Relaxed structures: P-6m2 WN(0001) on P4/mbm KAlF4(001)

14 cells of WN(0001) on 4 of KAlF4(001), with [10-10] along [100]; the film is strained by +1.1% and +0.1% in the plane and −0.3% along its normal. The learned potential PET-MAD placed the film on the substrate, for up to three pairs of terminations. DFT then relaxed up to 6 Å on each side of the interface, with the rest of the substrate held and the rest of the film rigid, and the same atoms of each slab alone.

The interface (24 Al, 96 F, 24 K, 56 N and 56 W atoms), relaxed in r2SCAN+rVV10:
256
Lattice="4.9816 0 0 0 19.9263 0 0 0 43.2" pbc="T T F"
K 4.971 2.484 6.872
K 4.971 7.466 6.872
K 4.971 12.448 6.872
K 4.971 17.429 6.872
F 2.482 2.501 7.526
F 4.96 4.974 7.526
F 2.482 7.482 7.526
F 4.96 9.956 7.526
F 2.482 12.464 7.526
F 4.96 14.937 7.526
F 2.482 17.445 7.526
F 4.96 19.919 7.526
Al 4.971 0 9.298
F 1.517 0.964 9.295
F 4.023 1.542 9.296
Al 2.48 2.492 9.298
F 0.935 3.437 9.299
F 3.441 4.021 9.318
Al 4.971 4.981 9.298
F 1.517 5.945 9.295
F 4.023 6.524 9.296
Al 2.48 7.474 9.298
F 0.935 8.418 9.299
F 3.441 9.003 9.318
Al 4.971 9.963 9.298
F 1.517 10.927 9.295
F 4.023 11.505 9.296
Al 2.48 12.456 9.298
F 0.935 13.4 9.299
F 3.441 13.985 9.318
Al 4.971 14.944 9.298
F 1.517 15.909 9.295
F 4.023 16.487 9.296
Al 2.48 17.437 9.298
F 0.935 18.381 9.299
F 3.441 18.966 9.318
F 4.978 0.007 11.069
F 2.476 2.484 11.07
F 4.978 4.989 11.069
F 2.476 7.465 11.07
F 4.978 9.97 11.069
F 2.476 12.447 11.07
F 4.978 14.952 11.069
F 2.476 17.428 11.07
K 2.491 0 12.38
K 0 2.491 12.38
K 2.491 4.982 12.38
K 0 7.472 12.38
K 2.491 9.963 12.38
K 0 12.454 12.38
K 2.491 14.945 12.38
K 0 17.436 12.38
F 0 0 13.674
F 2.491 2.491 13.674
F 0 4.982 13.674
F 2.491 7.472 13.674
F 0 9.963 13.674
F 2.491 12.454 13.674
F 0 14.945 13.674
F 2.491 17.436 13.674
Al 0 0 15.442
F 1.546 0.945 15.442
F 4.037 1.546 15.442
Al 2.491 2.491 15.442
F 0.945 3.436 15.442
F 3.436 4.037 15.442
Al 0 4.982 15.442
F 1.546 5.926 15.442
F 4.037 6.527 15.442
Al 2.491 7.472 15.442
F 0.945 8.417 15.442
F 3.436 9.018 15.442
Al 0 9.963 15.442
F 1.546 10.908 15.442
F 4.037 11.509 15.442
Al 2.491 12.454 15.442
F 0.945 13.399 15.442
F 3.436 14 15.442
Al 0 14.945 15.442
F 1.546 15.89 15.442
F 4.037 16.491 15.442
Al 2.491 17.436 15.442
F 0.945 18.38 15.442
F 3.436 18.981 15.442
F 0 0 17.21
F 2.491 2.491 17.21
F 0 4.982 17.21
F 2.491 7.472 17.21
F 0 9.963 17.21
F 2.491 12.454 17.21
F 0 14.945 17.21
F 2.491 17.436 17.21
K 2.491 0 18.504
K 0 2.491 18.504
K 2.491 4.982 18.504
K 0 7.472 18.504
K 2.491 9.963 18.504
K 0 12.454 18.504
K 2.491 14.945 18.504
K 0 17.436 18.504
F 4.921 0.074 19.819
F 2.579 2.426 19.819
F 4.921 5.059 19.821
F 2.586 7.407 19.821
F 4.921 10.035 19.819
F 2.57 12.39 19.818
F 4.922 15.014 19.818
F 2.564 17.37 19.817
F 0.953 3.432 21.424
F 0.955 8.413 21.429
F 0.947 13.395 21.439
F 0.946 18.376 21.436
F 1.536 0.931 21.576
Al 2.483 2.478 21.588
F 3.436 4.019 21.585
Al 0.003 4.964 21.589
F 1.546 5.91 21.572
Al 2.486 7.458 21.589
F 3.435 9 21.586
Al 0 9.944 21.587
F 1.541 10.891 21.571
Al 2.481 12.44 21.586
F 3.425 13.983 21.575
Al 4.971 14.926 21.587
F 1.532 15.875 21.578
Al 2.477 17.422 21.586
F 3.425 18.964 21.576
Al 4.974 19.908 21.588
F 4.005 1.505 21.706
F 4.01 6.486 21.716
F 4.006 11.468 21.704
F 4 16.451 21.697
F 2.386 2.534 23.352
F 0.075 4.867 23.353
F 2.388 7.514 23.353
F 0.066 9.855 23.351
F 2.389 12.493 23.35
F 0.036 14.836 23.351
F 2.386 17.477 23.35
F 0.046 19.815 23.352
K 2.526 0.035 23.97
K 2.57 5.019 23.977
K 2.557 10.002 23.974
K 2.512 14.979 23.969
N 3.787 0.53 26.599
N 1.3 1.951 26.599
N 3.785 3.38 26.593
N 1.298 4.801 26.599
N 3.783 6.222 26.594
N 1.298 7.648 26.601
N 3.784 9.072 26.596
N 1.3 10.493 26.598
N 3.788 11.913 26.593
N 1.301 13.343 26.599
N 3.788 14.764 26.6
N 1.302 16.184 26.597
N 3.79 17.611 26.593
N 1.302 19.036 26.598
W 2.139 0.533 27.728
W 4.632 1.955 27.703
W 2.14 3.374 27.709
W 4.632 4.801 27.705
W 2.138 6.227 27.719
W 4.629 7.647 27.703
W 2.139 9.067 27.721
W 4.633 10.493 27.706
W 2.142 11.92 27.703
W 4.631 13.341 27.704
W 2.14 14.764 27.731
W 4.634 16.188 27.705
W 2.143 17.61 27.704
W 4.634 19.034 27.705
N 3.805 0.531 29.232
N 1.312 1.956 29.235
N 3.804 3.378 29.231
N 1.313 4.8 29.233
N 3.804 6.224 29.231
N 1.311 7.647 29.237
N 3.805 9.071 29.231
N 1.314 10.495 29.233
N 3.805 11.917 29.231
N 1.312 13.339 29.235
N 3.805 14.765 29.232
N 1.313 16.19 29.233
N 3.805 17.611 29.232
N 1.313 19.033 29.233
W 2.136 0.531 30.613
W 4.625 1.955 30.61
W 2.137 3.378 30.611
W 4.626 4.801 30.61
W 2.136 6.223 30.612
W 4.625 7.647 30.61
W 2.136 9.072 30.613
W 4.627 10.494 30.609
W 2.136 11.917 30.611
W 4.626 13.34 30.61
W 2.136 14.764 30.614
W 4.626 16.188 30.61
W 2.137 17.611 30.61
W 4.626 19.034 30.61
N 3.783 0.531 32.031
N 1.292 1.954 32.031
N 3.783 3.377 32.031
N 1.292 4.801 32.031
N 3.783 6.224 32.031
N 1.292 7.647 32.031
N 3.783 9.07 32.031
N 1.292 10.494 32.031
N 3.783 11.917 32.031
N 1.292 13.341 32.031
N 3.783 14.764 32.031
N 1.292 16.187 32.031
N 3.783 17.61 32.031
N 1.292 19.034 32.031
W 2.132 0.533 33.478
W 4.623 1.957 33.478
W 2.132 3.38 33.478
W 4.623 4.803 33.478
W 2.132 6.226 33.478
W 4.623 7.65 33.478
W 2.132 9.073 33.478
W 4.623 10.496 33.478
W 2.132 11.92 33.478
W 4.623 13.343 33.478
W 2.132 14.766 33.478
W 4.623 16.19 33.478
W 2.132 17.613 33.478
W 4.623 19.036 33.478
N 3.787 0.533 34.845
N 1.296 1.956 34.845
N 3.787 3.379 34.845
N 1.296 4.803 34.845
N 3.787 6.226 34.845
N 1.296 7.649 34.845
N 3.787 9.072 34.845
N 1.296 10.496 34.845
N 3.787 11.919 34.845
N 1.296 13.342 34.845
N 3.787 14.766 34.845
N 1.296 16.189 34.845
N 3.787 17.612 34.845
N 1.296 19.036 34.845
W 2.133 0.536 36.268
W 4.623 1.959 36.268
W 2.133 3.382 36.268
W 4.623 4.806 36.268
W 2.133 6.229 36.268
W 4.623 7.652 36.268
W 2.133 9.076 36.268
W 4.623 10.499 36.268
W 2.133 11.922 36.268
W 4.623 13.345 36.268
W 2.133 14.769 36.268
W 4.623 16.192 36.268
W 2.133 17.615 36.268
W 4.623 19.039 36.268

The strained slab of P-6m2 WN(0001) alone (56 N and 56 W atoms), relaxed in r2SCAN+rVV10:
112
Lattice="4.9816 0 0 0 19.9263 0 0 0 23.04" pbc="T T F"
N 3.812 0.528 6.689
N 1.322 1.952 6.689
N 3.812 3.375 6.689
N 1.322 4.798 6.689
N 3.812 6.222 6.689
N 1.321 7.645 6.689
N 3.812 9.068 6.689
N 1.321 10.492 6.689
N 3.812 11.915 6.689
N 1.322 13.338 6.689
N 3.812 14.762 6.689
N 1.322 16.185 6.689
N 3.812 17.608 6.689
N 1.322 19.032 6.689
W 2.164 0.528 7.802
W 4.654 1.952 7.802
W 2.164 3.375 7.802
W 4.654 4.798 7.802
W 2.164 6.222 7.802
W 4.654 7.645 7.802
W 2.164 9.068 7.802
W 4.654 10.492 7.802
W 2.164 11.915 7.802
W 4.654 13.338 7.802
W 2.164 14.761 7.802
W 4.654 16.185 7.802
W 2.164 17.608 7.802
W 4.654 19.031 7.802
N 3.828 0.528 9.325
N 1.337 1.952 9.325
N 3.828 3.375 9.325
N 1.337 4.798 9.325
N 3.828 6.222 9.325
N 1.337 7.645 9.325
N 3.828 9.068 9.325
N 1.337 10.492 9.325
N 3.828 11.915 9.325
N 1.337 13.338 9.325
N 3.828 14.761 9.325
N 1.337 16.185 9.325
N 3.828 17.608 9.325
N 1.337 19.031 9.325
W 2.16 0.528 10.703
W 4.651 1.952 10.703
W 2.16 3.375 10.703
W 4.651 4.798 10.703
W 2.16 6.222 10.703
W 4.651 7.645 10.703
W 2.16 9.068 10.703
W 4.651 10.492 10.703
W 2.16 11.915 10.703
W 4.651 13.338 10.703
W 2.16 14.761 10.703
W 4.651 16.185 10.703
W 2.16 17.608 10.703
W 4.651 19.031 10.703
N 3.808 0.528 12.123
N 1.317 1.952 12.123
N 3.808 3.375 12.123
N 1.317 4.798 12.123
N 3.808 6.222 12.123
N 1.317 7.645 12.123
N 3.808 9.068 12.123
N 1.317 10.492 12.123
N 3.808 11.915 12.123
N 1.317 13.338 12.123
N 3.808 14.761 12.123
N 1.317 16.185 12.123
N 3.808 17.608 12.123
N 1.317 19.031 12.123
W 2.158 0.531 13.569
W 4.648 1.954 13.569
W 2.158 3.378 13.569
W 4.648 4.801 13.569
W 2.158 6.224 13.569
W 4.648 7.647 13.569
W 2.158 9.071 13.569
W 4.648 10.494 13.569
W 2.158 11.917 13.569
W 4.648 13.341 13.569
W 2.158 14.764 13.569
W 4.648 16.187 13.569
W 2.158 17.611 13.569
W 4.648 19.034 13.569
N 3.812 0.53 14.937
N 1.321 1.954 14.937
N 3.812 3.377 14.937
N 1.321 4.8 14.937
N 3.812 6.223 14.937
N 1.321 7.647 14.937
N 3.812 9.07 14.937
N 1.321 10.493 14.937
N 3.812 11.917 14.937
N 1.321 13.34 14.937
N 3.812 14.763 14.937
N 1.321 16.187 14.937
N 3.812 17.61 14.937
N 1.321 19.033 14.937
W 2.158 0.533 16.36
W 4.649 1.957 16.36
W 2.158 3.38 16.36
W 4.649 4.803 16.36
W 2.158 6.227 16.36
W 4.649 7.65 16.36
W 2.158 9.073 16.36
W 4.649 10.497 16.36
W 2.158 11.92 16.36
W 4.649 13.343 16.36
W 2.158 14.766 16.36
W 4.649 16.19 16.36
W 2.158 17.613 16.36
W 4.649 19.036 16.36

The interface (24 Al, 96 F, 24 K, 56 N and 56 W atoms), relaxed in r2SCAN+rVV10:
256
Lattice="4.9816 0 0 0 19.9263 0 0 0 44.8" pbc="T T F"
K 4.971 2.484 7.187
K 4.971 7.466 7.187
K 4.971 12.448 7.187
K 4.971 17.429 7.187
F 2.482 2.501 7.841
F 4.96 4.974 7.841
F 2.482 7.482 7.841
F 4.96 9.956 7.841
F 2.482 12.464 7.841
F 4.96 14.937 7.841
F 2.482 17.445 7.841
F 4.96 19.919 7.841
Al 4.971 0 9.614
F 1.517 0.964 9.611
F 4.023 1.542 9.612
Al 2.48 2.492 9.614
F 0.935 3.437 9.614
F 3.441 4.021 9.633
Al 4.971 4.981 9.614
F 1.517 5.945 9.611
F 4.023 6.524 9.612
Al 2.48 7.474 9.614
F 0.935 8.418 9.614
F 3.441 9.003 9.633
Al 4.971 9.963 9.614
F 1.517 10.927 9.611
F 4.023 11.505 9.612
Al 2.48 12.456 9.614
F 0.935 13.4 9.614
F 3.441 13.985 9.633
Al 4.971 14.944 9.614
F 1.517 15.909 9.611
F 4.023 16.487 9.612
Al 2.48 17.437 9.614
F 0.935 18.381 9.614
F 3.441 18.966 9.633
F 4.978 0.007 11.385
F 2.476 2.484 11.385
F 4.978 4.989 11.385
F 2.476 7.465 11.385
F 4.978 9.97 11.385
F 2.476 12.447 11.385
F 4.978 14.952 11.385
F 2.476 17.428 11.385
K 2.491 0 12.695
K 0 2.491 12.695
K 2.491 4.982 12.695
K 0 7.472 12.695
K 2.491 9.963 12.695
K 0 12.454 12.695
K 2.491 14.945 12.695
K 0 17.436 12.695
F 0 0 13.989
F 2.491 2.491 13.989
F 0 4.982 13.989
F 2.491 7.472 13.989
F 0 9.963 13.989
F 2.491 12.454 13.989
F 0 14.945 13.989
F 2.491 17.436 13.989
Al 0 0 15.757
F 1.546 0.945 15.757
F 4.037 1.546 15.757
Al 2.491 2.491 15.757
F 0.945 3.436 15.757
F 3.436 4.037 15.757
Al 0 4.982 15.757
F 1.546 5.926 15.757
F 4.037 6.527 15.757
Al 2.491 7.472 15.757
F 0.945 8.417 15.757
F 3.436 9.018 15.757
Al 0 9.963 15.757
F 1.546 10.908 15.757
F 4.037 11.509 15.757
Al 2.491 12.454 15.757
F 0.945 13.399 15.757
F 3.436 14 15.757
Al 0 14.945 15.757
F 1.546 15.89 15.757
F 4.037 16.491 15.757
Al 2.491 17.436 15.757
F 0.945 18.38 15.757
F 3.436 18.981 15.757
F 0 0 17.526
F 2.491 2.491 17.526
F 0 4.982 17.526
F 2.491 7.472 17.526
F 0 9.963 17.526
F 2.491 12.454 17.526
F 0 14.945 17.526
F 2.491 17.436 17.526
K 2.491 0 18.819
K 0 2.491 18.819
K 2.491 4.982 18.819
K 0 7.472 18.819
K 2.491 9.963 18.819
K 0 12.454 18.819
K 2.491 14.945 18.819
K 0 17.436 18.819
F 2.451 2.514 20.124
F 0.008 4.971 20.128
F 2.458 7.487 20.128
F 0.012 9.945 20.126
F 2.438 12.491 20.132
F 0.018 14.898 20.126
F 2.435 17.47 20.119
F 0.016 19.905 20.125
F 4.014 1.54 21.83
F 4.018 11.508 21.826
F 4.02 16.491 21.801
Al 4.975 0.012 21.895
F 1.542 0.955 21.893
Al 2.486 2.501 21.895
F 0.953 3.458 21.928
F 3.431 4.048 21.885
Al 4.976 4.991 21.899
F 1.54 5.938 21.9
F 4.016 6.52 21.85
Al 2.487 7.482 21.899
F 0.958 8.446 21.916
F 3.429 9.031 21.885
Al 4.975 9.976 21.897
F 1.54 10.923 21.894
Al 2.486 12.466 21.903
F 3.431 14.012 21.894
Al 4.974 14.958 21.896
F 1.54 15.902 21.885
Al 2.487 17.446 21.888
F 0.959 18.411 21.939
F 3.429 18.995 21.879
F 0.957 13.429 21.965
F 4.949 0.045 23.665
F 2.518 2.481 23.664
F 4.957 5.017 23.67
F 2.515 7.47 23.67
F 4.954 10.006 23.667
F 2.533 12.439 23.673
F 4.944 15.017 23.664
F 2.538 17.421 23.656
K 2.465 4.975 24.275
K 2.467 9.957 24.279
K 2.452 14.936 24.274
K 2.461 19.914 24.266
W 0.564 0.064 27.901
W 3.056 1.49 27.908
W 0.569 2.91 27.898
W 3.061 4.332 27.923
W 0.564 5.757 27.901
W 3.05 7.178 27.899
W 0.564 8.6 27.901
W 3.06 10.026 27.925
W 0.566 11.452 27.901
W 3.052 12.873 27.9
W 0.564 14.294 27.902
W 3.062 15.72 27.919
W 0.571 17.142 27.899
W 3.059 18.562 27.911
N 2.205 0.064 29.31
N 4.7 1.489 29.315
N 2.199 2.906 29.321
N 4.706 4.33 29.322
N 2.203 5.762 29.315
N 4.695 7.18 29.314
N 2.2 8.6 29.314
N 4.702 10.027 29.319
N 2.2 11.454 29.317
N 4.696 12.873 29.316
N 2.204 14.292 29.314
N 4.705 15.723 29.32
N 2.201 17.145 29.322
N 4.702 18.564 29.317
W 0.552 0.064 30.715
W 3.049 1.486 30.716
W 0.552 2.907 30.722
W 3.047 4.333 30.715
W 0.551 5.759 30.718
W 3.047 7.181 30.715
W 0.552 8.601 30.718
W 3.046 10.026 30.72
W 0.552 11.452 30.719
W 3.046 12.874 30.716
W 0.553 14.296 30.717
W 3.047 15.718 30.718
W 0.553 17.143 30.721
W 3.048 18.567 30.716
N 2.214 0.063 32.172
N 4.705 1.485 32.172
N 2.216 2.911 32.173
N 4.704 4.334 32.171
N 2.215 5.756 32.172
N 4.705 7.18 32.172
N 2.214 8.604 32.172
N 4.704 10.027 32.17
N 2.215 11.45 32.172
N 4.705 12.874 32.172
N 2.215 14.297 32.172
N 4.704 15.719 32.171
N 2.216 17.143 32.173
N 4.704 18.568 32.172
W 0.565 0.064 33.59
W 3.056 1.487 33.59
W 0.565 2.91 33.59
W 3.056 4.333 33.59
W 0.565 5.757 33.59
W 3.056 7.18 33.59
W 0.565 8.603 33.59
W 3.056 10.027 33.59
W 0.565 11.45 33.59
W 3.056 12.873 33.59
W 0.565 14.296 33.59
W 3.056 15.72 33.59
W 0.565 17.143 33.59
W 3.056 18.566 33.59
N 2.221 0.063 34.951
N 4.712 1.486 34.951
N 2.221 2.91 34.951
N 4.712 4.333 34.951
N 2.221 5.756 34.951
N 4.712 7.179 34.951
N 2.221 8.603 34.951
N 4.712 10.026 34.951
N 2.221 11.449 34.951
N 4.712 12.873 34.951
N 2.221 14.296 34.951
N 4.712 15.719 34.951
N 2.221 17.143 34.951
N 4.712 18.566 34.951
W 0.556 0.064 36.494
W 3.047 1.487 36.494
W 0.556 2.91 36.494
W 3.047 4.334 36.494
W 0.556 5.757 36.494
W 3.047 7.18 36.494
W 0.556 8.604 36.494
W 3.047 10.027 36.494
W 0.556 11.45 36.494
W 3.047 12.873 36.494
W 0.556 14.297 36.494
W 3.047 15.72 36.494
W 0.556 17.143 36.494
W 3.047 18.567 36.494
N 2.207 0.066 37.615
N 4.698 1.489 37.615
N 2.207 2.912 37.615
N 4.698 4.336 37.615
N 2.207 5.759 37.615
N 4.698 7.182 37.615
N 2.207 8.605 37.615
N 4.698 10.029 37.615
N 2.207 11.452 37.615
N 4.698 12.875 37.615
N 2.207 14.299 37.615
N 4.698 15.722 37.615
N 2.207 17.145 37.615
N 4.698 18.569 37.615

The strained slab of P-6m2 WN(0001) alone (56 N and 56 W atoms), relaxed in r2SCAN+rVV10:
112
Lattice="4.9816 0 0 0 19.9263 0 0 0 23.04" pbc="T T F"
W 0.546 0.068 6.654
W 3.037 1.492 6.654
W 0.546 2.915 6.654
W 3.037 4.338 6.654
W 0.546 5.761 6.654
W 3.037 7.185 6.654
W 0.546 8.608 6.654
W 3.037 10.031 6.654
W 0.546 11.455 6.654
W 3.037 12.878 6.654
W 0.546 14.301 6.654
W 3.037 15.725 6.654
W 0.546 17.148 6.654
W 3.037 18.571 6.654
N 2.186 0.069 8.065
N 4.676 1.492 8.065
N 2.186 2.915 8.065
N 4.676 4.338 8.065
N 2.186 5.762 8.065
N 4.676 7.185 8.065
N 2.186 8.608 8.065
N 4.676 10.032 8.065
N 2.186 11.455 8.065
N 4.676 12.878 8.065
N 2.186 14.302 8.065
N 4.676 15.725 8.065
N 2.186 17.148 8.065
N 4.676 18.572 8.065
W 0.534 0.068 9.464
W 3.025 1.492 9.464
W 0.534 2.915 9.464
W 3.025 4.338 9.464
W 0.534 5.762 9.464
W 3.025 7.185 9.464
W 0.534 8.608 9.464
W 3.025 10.031 9.464
W 0.534 11.455 9.464
W 3.025 12.878 9.464
W 0.534 14.301 9.464
W 3.025 15.725 9.464
W 0.534 17.148 9.464
W 3.025 18.571 9.464
N 2.195 0.069 10.92
N 4.685 1.492 10.92
N 2.195 2.915 10.92
N 4.685 4.338 10.92
N 2.195 5.762 10.92
N 4.685 7.185 10.92
N 2.195 8.608 10.92
N 4.685 10.032 10.92
N 2.195 11.455 10.92
N 4.685 12.878 10.92
N 2.195 14.302 10.92
N 4.685 15.725 10.92
N 2.195 17.148 10.92
N 4.685 18.571 10.92
W 0.547 0.068 12.338
W 3.038 1.492 12.338
W 0.547 2.915 12.338
W 3.038 4.338 12.338
W 0.547 5.761 12.338
W 3.038 7.185 12.338
W 0.547 8.608 12.338
W 3.038 10.031 12.338
W 0.547 11.455 12.338
W 3.038 12.878 12.338
W 0.547 14.301 12.338
W 3.038 15.725 12.338
W 0.547 17.148 12.338
W 3.038 18.571 12.338
N 2.203 0.068 13.699
N 4.694 1.491 13.699
N 2.203 2.914 13.699
N 4.694 4.338 13.699
N 2.203 5.761 13.699
N 4.694 7.184 13.699
N 2.203 8.607 13.699
N 4.694 10.031 13.699
N 2.203 11.454 13.699
N 4.694 12.877 13.699
N 2.203 14.301 13.699
N 4.694 15.724 13.699
N 2.203 17.147 13.699
N 4.694 18.571 13.699
W 0.538 0.068 15.241
W 3.029 1.492 15.241
W 0.538 2.915 15.241
W 3.029 4.338 15.241
W 0.538 5.762 15.241
W 3.029 7.185 15.241
W 0.538 8.608 15.241
W 3.029 10.031 15.241
W 0.538 11.455 15.241
W 3.029 12.878 15.241
W 0.538 14.301 15.241
W 3.029 15.725 15.241
W 0.538 17.148 15.241
W 3.029 18.571 15.241
N 2.189 0.07 16.363
N 4.679 1.494 16.363
N 2.189 2.917 16.363
N 4.679 4.34 16.363
N 2.189 5.764 16.363
N 4.679 7.187 16.363
N 2.189 8.61 16.363
N 4.679 10.033 16.363
N 2.189 11.457 16.363
N 4.679 12.88 16.363
N 2.189 14.303 16.363
N 4.679 15.727 16.363
N 2.189 17.15 16.363
N 4.679 18.573 16.363
